Relaxed surfaces of LiGaSiO4 (Imma)

Miller indices refer to the conventional cell with roughly a = 5.6 Å, b = 5.7 Å, c = 8.0 Å. A slab's termination, or an adsorbate's site, needn't be the most stable one. Unless it was free, the lattice is the bulk crystal's, which may come from another functional.

A (110) slab (12 Ga, 12 Li, 48 O and 12 Si atoms), relaxed in r2SCAN:
84
Lattice="7.9643 0 0 0 8.0644 0 0 0 25.9883" pbc="T T F"
Li 4.07 4.223 7.555
O 2.369 0.389 7.747
O 6.187 4.343 7.791
O 2.184 3.738 7.948
O 7.954 5.932 8.013
O 6.109 7.721 7.957
Ga 4.215 0.116 8.075
O 4.044 2.06 8.068
Ga 0.159 4.056 8.079
Si 2.327 2 8.235
O 0.453 2.092 8.245
Si 6.272 5.993 8.226
O 4.375 6.065 8.235
Li 1.216 7.223 8.671
Li 5.385 3.031 9.03
Ga 6.331 0.033 9.969
O 0.299 0.249 10.033
Si 0.334 2.035 10.02
O 2.162 2.069 9.967
O 0.391 3.826 9.993
Ga 2.302 4.1 10.01
O 4.253 4.279 10.032
Si 4.282 6.085 10.017
O 6.12 6.079 9.956
O 4.387 7.862 9.976
O 6.492 2.01 10.172
O 2.486 6.061 10.172
Li 3.403 0.977 11.051
Li 7.378 5.021 11.054
O 0.266 2 11.849
O 4.239 6.038 11.843
O 6.468 0.249 11.93
O 2.478 4.291 11.948
Ga 0.445 0.006 11.982
Si 6.418 2.024 12.007
Ga 4.423 4.043 11.984
Si 2.429 6.068 12.006
O 6.364 3.804 12.051
O 2.384 7.842 12.06
O 4.598 2.052 12.157
O 0.61 6.083 12.164
Li 1.487 3.087 13.002
Li 5.472 7.119 12.986
O 6.348 2.05 13.825
O 2.361 6.084 13.832
O 4.575 3.81 13.928
O 0.594 7.836 13.937
Ga 2.535 0.01 14.004
O 4.48 0.259 14.04
Si 4.53 2.035 13.982
Ga 6.513 4.038 14.006
Si 0.54 6.056 13.981
O 2.719 2.006 14.145
O 0.49 4.281 14.058
O 6.693 6.032 14.139
Li 7.544 0.988 14.934
Li 3.555 5.009 14.937
O 4.472 2.029 15.816
O 0.467 6.042 15.816
Ga 4.657 0.067 15.978
O 2.706 0.247 15.956
O 0.839 2.047 16.032
Si 2.677 2.053 15.971
O 2.571 3.83 16.012
Ga 0.627 4.065 16.019
O 6.659 4.281 15.955
O 4.797 6.102 16.022
Si 6.624 6.067 15.968
O 6.567 7.858 15.995
Li 1.573 7.063 16.959
Li 5.742 3.191 17.317
O 6.506 6.125 17.743
Si 0.687 1.96 17.762
O 2.584 2.033 17.753
Si 4.631 6.033 17.753
Ga 6.799 0.024 17.909
Ga 2.743 4.149 17.913
O 2.914 6.092 17.92
O 6.969 1.9 17.975
O 0.85 3.689 18.031
O 4.774 7.77 18.04
O 0.772 0.311 18.197
O 4.589 4.421 18.241
Li 2.889 0.191 18.434

A (110) slab (6 Ga, 6 Li, 24 O and 6 Si atoms), relaxed in r2SCAN with the first 14 atoms held:
42
Lattice="5.6671 0 0 -0.0708 5.6666 0 0 0 25.1544" pbc="T T F"
O 0.061 2.962 11.006
O 3.232 2.934 11.115
O 0.028 0.366 11.217
Si 4.463 1.65 11.166
Ga 4.428 4.484 11.166
O 3.199 0.338 11.326
Li 1.684 3.073 12.16
O 4.437 1.592 12.994
O 4.37 4.763 13.103
Ga 0.308 0.312 13.154
Si 3.141 0.312 13.154
O 1.842 1.527 13.205
O 1.774 4.697 13.314
Li 4.527 3.217 14.148
O 0.303 5.592 6.915
O 2.572 3.121 7.13
Ga 1.467 1.465 7.216
O 2.705 0.018 7.26
O 0.194 3.039 7.425
Si 1.462 4.463 7.382
Li 4.364 5.636 7.857
Ga 3.001 2.971 9.063
O 1.408 4.273 9.137
O 1.45 1.796 9.168
Si 0.13 2.98 9.155
O 4.484 4.215 9.244
O 4.503 1.699 9.368
Li 1.601 0.236 10.107
O 3.075 0.282 15.015
Ga 1.805 1.816 15.069
Si 1.771 4.66 15.129
O 0.6 0.28 15.191
O 2.982 3.334 15.235
O 0.507 3.331 15.254
Li 4.574 0.359 16.154
Si 0.344 3.271 16.972
O 1.72 4.573 16.968
Ga 3.319 3.276 17.127
O 4.817 2.048 17.162
O 1.661 2.184 17.336
O 4.87 4.447 17.421
Li 0.761 0.454 17.577

A (011) slab (12 Ga, 12 Li, 48 O and 12 Si atoms), relaxed in r2SCAN:
84
Lattice="5.4746 0 0 0 9.9243 0 0 0 28.1607" pbc="T T F"
O 0.156 9.841 6.444
Ga 0.147 8.306 7.511
Si 0.422 0.857 7.758
O 1.599 1.979 8.014
O 1.416 7.061 8.001
O 4.073 7.56 8.015
O 4.526 1.657 8.216
O 0.09 4.849 8.431
O 2.728 4.826 8.487
O 0.903 9.541 8.733
Li 0.188 3.079 8.795
Si 1.415 5.671 8.795
Ga 4.135 5.92 8.752
Li 2.54 8.386 8.788
Ga 2.972 1.747 9.242
Li 0.177 9.81 10.363
O 1.411 5.88 10.511
O 4.165 0.918 10.746
O 1.607 0.988 10.745
O 2.92 3.051 10.721
O 4.21 5.902 10.675
O 2.809 8.095 10.742
O 0.143 3.082 10.77
O 0.076 8.048 10.845
Li 2.814 4.846 11.232
Ga 0.087 4.869 11.621
Si 4.254 2.35 11.74
Si 1.527 2.376 11.73
Si 1.416 7.403 11.682
Si 4.219 7.367 11.674
Ga 2.85 9.836 11.726
O 0.128 6.535 12.647
O 2.802 6.625 12.648
O 2.888 1.691 12.737
O 1.462 3.873 12.699
O 4.3 3.852 12.737
O 0.15 1.719 12.779
O 1.538 8.805 12.791
O 4.115 8.772 12.8
Li 0.096 9.756 13.521
Li 2.868 4.815 13.576
Ga 0.143 3.182 14.08
Ga 2.814 8.144 14.08
Li 2.868 1.548 14.584
Li 0.096 6.532 14.639
O 4.3 2.512 15.424
O 0.15 4.644 15.382
O 2.888 4.672 15.424
O 1.538 7.483 15.369
O 4.115 7.516 15.361
O 1.462 2.49 15.462
O 2.802 9.662 15.513
O 0.128 9.753 15.514
Si 1.527 3.988 16.43
Si 4.254 4.014 16.421
Ga 2.85 6.451 16.434
Ga 0.087 1.495 16.54
Si 1.416 8.884 16.479
Si 4.219 8.921 16.487
Li 2.814 1.517 16.929
O 0.076 8.24 17.316
O 0.143 3.282 17.391
O 2.92 3.312 17.44
O 1.607 5.375 17.416
O 4.165 5.445 17.414
O 2.809 8.193 17.418
O 4.21 0.462 17.485
O 1.411 0.484 17.649
Li 0.177 6.478 17.798
Ga 2.972 4.617 18.919
Ga 4.135 0.444 19.408
Si 1.415 0.693 19.366
Li 0.188 3.284 19.366
O 0.903 6.746 19.428
Li 2.54 7.901 19.373
O 0.09 1.514 19.73
O 2.728 1.537 19.674
O 4.526 4.707 19.945
O 1.599 4.384 20.147
O 4.073 8.728 20.146
O 1.416 9.227 20.16
Si 0.422 5.506 20.402
Ga 0.147 7.981 20.65
O 0.156 6.447 21.717

A (211) slab (10 Ga, 10 Li, 40 O and 10 Si atoms), relaxed in r2SCAN with the first 26 atoms held:
70
Lattice="5.6671 0 0 -2.7859 9.5253 0 0 0 25.8741" pbc="T T F"
O 1.845 2.505 10.756
O 0.484 7.24 10.769
Ga 1.784 5.791 11.258
O 3.084 4.341 11.748
O 1.722 9.076 11.761
O 0.588 4.361 11.859
O -0.873 9.104 11.98
Li 4.598 1.509 12.131
Si 1.819 3.216 12.441
Si 0.426 7.978 12.441
Ga 3.26 7.978 12.441
Li -0.96 4.923 12.751
O 1.725 6.853 12.902
O 3.051 2.07 13.023
O 0.554 2.091 13.134
O -0.87 6.881 13.121
Ga 1.854 0.641 13.624
O 1.793 3.926 14.126
O 0.368 8.717 14.113
O -2.128 8.737 14.224
O -0.802 3.955 14.345
Li 1.883 5.884 14.497
Si 0.497 2.829 14.806
Ga 3.33 2.829 14.806
Si -0.896 7.592 14.806
Li 1.992 9.299 15.116
O 3.937 4.866 6.714
O 4.642 0.31 7.193
O 1.561 0.421 7.238
Li 1.591 2.278 7.306
Li 2.965 6.235 7.604
Ga 0.217 8.801 7.745
Si 4.339 3.951 7.881
O -1.37 7.67 7.933
Si -2.458 8.974 7.874
O -0.012 2.949 8.103
O 3.147 2.837 8.402
O 1.789 7.719 8.372
Ga 4.464 1.41 8.865
O -1.27 4.727 9.412
O 0.135 0.05 9.474
O 3.307 0.003 9.506
O 1.852 4.715 9.579
Li -1.092 6.762 9.709
Ga 0.327 3.645 10.088
Si 3.104 3.609 10.144
Si 1.734 8.355 10.107
Li 1.781 0.581 10.459
O 4.47 2.499 10.468
O 2.982 7.224 10.605
O 1.818 1.703 15.256
O 0.343 6.416 15.309
O 4.904 1.698 15.392
O 3.548 6.434 15.378
Ga -0.911 5.053 16.039
O 0.432 3.586 16.418
O -0.889 8.292 16.437
O 3.66 3.51 16.693
O 2.089 8.363 16.735
Li 2.093 0.768 17.062
Si 4.885 2.299 17.053
Ga 0.697 7.083 17.061
Si 3.44 7.221 17.37
Li 2.03 4.21 17.533
O 2.174 6.092 17.648
O -0.879 6.128 17.669
O 3.814 1.227 17.813
O 0.517 1.596 17.84
Ga 5.233 0.036 18.205
O -2.181 8.198 18.763
